Relaxed surfaces of W2GaCr3 (P63/mmc)

Miller indices refer to the conventional cell with roughly a = 4.7 Å, c = 8.1 Å. A slab's termination, or an adsorbate's site, needn't be the most stable one. Unless it was free, the lattice is the bulk crystal's, which may come from another functional.

A (11-23) slab (72 Cr, 24 Ga and 48 W atoms), relaxed in r2SCAN:
144
Lattice="11.5325 0 0 5.6707 15.3637 0 0 0 25.4282" pbc="T T F"
Ga 17.008 15.21 7.379
Cr 11.262 8.12 7.776
Cr 8.047 15.353 7.935
Cr 7.54 1.2 8.023
Cr 12.329 4.034 7.965
Cr 4.552 8.852 8.016
Cr 9.367 11.862 7.979
W 7.011 13.025 8.001
Ga 11.428 13.237 8.029
Ga 2.8 5.51 8.06
W 3.404 2.845 8.236
W 9.964 5.6 8.158
W 11.978 10.514 8.186
Cr 9.549 9.567 8.625
Cr 13.412 14.758 8.635
Cr 0.921 1.829 8.66
Cr 6.148 3.017 8.669
Cr 4.774 7.054 8.661
Cr 14.68 10.705 8.677
W 5.113 0.549 8.789
W 13.657 8.184 8.772
Ga 8.651 3.278 8.929
Ga 5.659 10.916 8.938
W 7.298 5.661 9.05
W 15.92 13.344 9.018
Cr 11.1 3.421 9.54
Cr 4.789 4.667 9.468
Cr 9.46 7.395 9.52
Cr 8.123 11.087 9.508
Cr 13.396 12.37 9.478
W 9.969 0.857 9.571
W 6.994 8.526 9.573
Cr 6.623 14.978 9.64
W 12.089 6.068 9.693
W 9.182 13.769 9.71
Ga 2.821 1.093 10.127
Ga 11.393 8.766 10.136
Cr 4.801 2.614 10.441
W 2.238 3.78 10.411
Cr 13.385 10.306 10.445
W 10.835 11.484 10.405
Cr 9.527 5.14 10.488
Cr 3.221 6.346 10.473
Cr 6.565 12.808 10.483
Cr 11.848 14.069 10.456
W 7.276 1.331 10.608
W 4.311 9.006 10.601
Ga 5.616 6.554 10.943
Ga 14.243 14.241 10.934
W 7.021 4.146 11.268
Cr 8.098 6.748 11.312
W 15.62 11.822 11.275
Cr 16.701 14.427 11.349
Cr 4.792 0.279 11.396
Cr 9.482 2.876 11.397
Cr 13.386 7.968 11.387
Cr 6.537 10.548 11.381
W 12.048 1.666 11.505
W 9.105 9.349 11.483
Ga 11.438 4.362 11.827
Ga 8.496 12.04 11.796
Cr 13.363 5.87 12.238
W 10.832 7.049 12.202
Cr 6.583 8.436 12.241
Cr 10.441 13.543 12.224
W 7.905 14.733 12.21
Cr 9.523 0.757 12.253
W 4.33 4.584 12.347
W 12.913 12.278 12.347
Cr 3.234 2.011 12.359
Cr 11.819 9.684 12.356
Ga 5.68 2.161 12.712
Ga 14.263 9.848 12.716
Cr 8.124 2.325 13.073
W 4.081 7.425 13.081
Cr 5.176 9.998 13.07
W 12.7 15.094 13.081
Cr 1.828 3.573 13.188
W 9.111 4.96 13.226
Cr 6.58 6.139 13.19
Cr 10.42 11.252 13.175
W 6.176 12.64 13.219
Cr 15.173 13.83 13.204
Ga 8.505 7.647 13.601
Ga 17.118 15.333 13.632
W 10.838 2.66 13.946
W 7.895 10.343 13.923
Cr 1.873 1.461 14.047
Cr 6.557 4.041 14.041
Cr 10.461 9.133 14.031
Cr 15.151 11.73 14.032
Cr 11.845 5.261 14.116
Cr 8.913 12.945 14.079
W 4.323 0.187 14.153
W 12.922 7.863 14.16
Ga 2.795 5.455 14.485
Ga 11.371 13.132 14.495
W 4.1 3.003 14.827
W 12.667 10.678 14.82
Cr 10.417 6.869 14.94
Cr 7.516 14.565 14.945
W 9.108 0.525 15.023
Cr 6.558 1.703 14.983
Cr 5.19 5.663 14.956
W 6.173 8.229 15.017
Cr 3.61 9.395 14.987
Cr 13.765 13.304 14.972
Ga 8.55 3.243 15.293
Ga 5.589 10.916 15.301
W 7.854 5.941 15.735
W 16.432 13.604 15.719
Cr 7.458 12.395 15.788
Cr 11.821 0.922 15.92
W 1.417 3.483 15.855
Cr 10.483 4.614 15.908
Cr 8.843 8.588 15.888
W 9.974 11.152 15.857
Cr 12.218 15.002 15.95
Cr 3.621 7.342 15.96
W 12.645 6.348 16.378
W 9.693 14.029 16.411
Ga 2.751 1.093 16.49
Ga 11.292 8.731 16.499
W 14.83 11.46 16.639
W 6.286 3.825 16.656
Cr 5.263 1.304 16.751
Cr 10.394 2.442 16.803
Cr 3.636 4.955 16.767
Cr 13.795 8.992 16.759
Cr 7.49 10.18 16.768
Cr 12.201 12.615 16.794
W 7.965 1.495 17.242
W 5.006 9.164 17.193
W 9.979 6.409 17.271
Cr 10.576 0.147 17.449
Cr 3.858 3.157 17.412
Ga 5.611 6.499 17.368
Cr 12.403 10.809 17.405
Ga 14.185 14.136 17.399
W 7.07 14.348 17.428
Cr 7.614 7.975 17.463
Cr 6.034 12.02 17.493
Cr 8.681 3.889 17.652
Ga 8.606 12.162 18.05
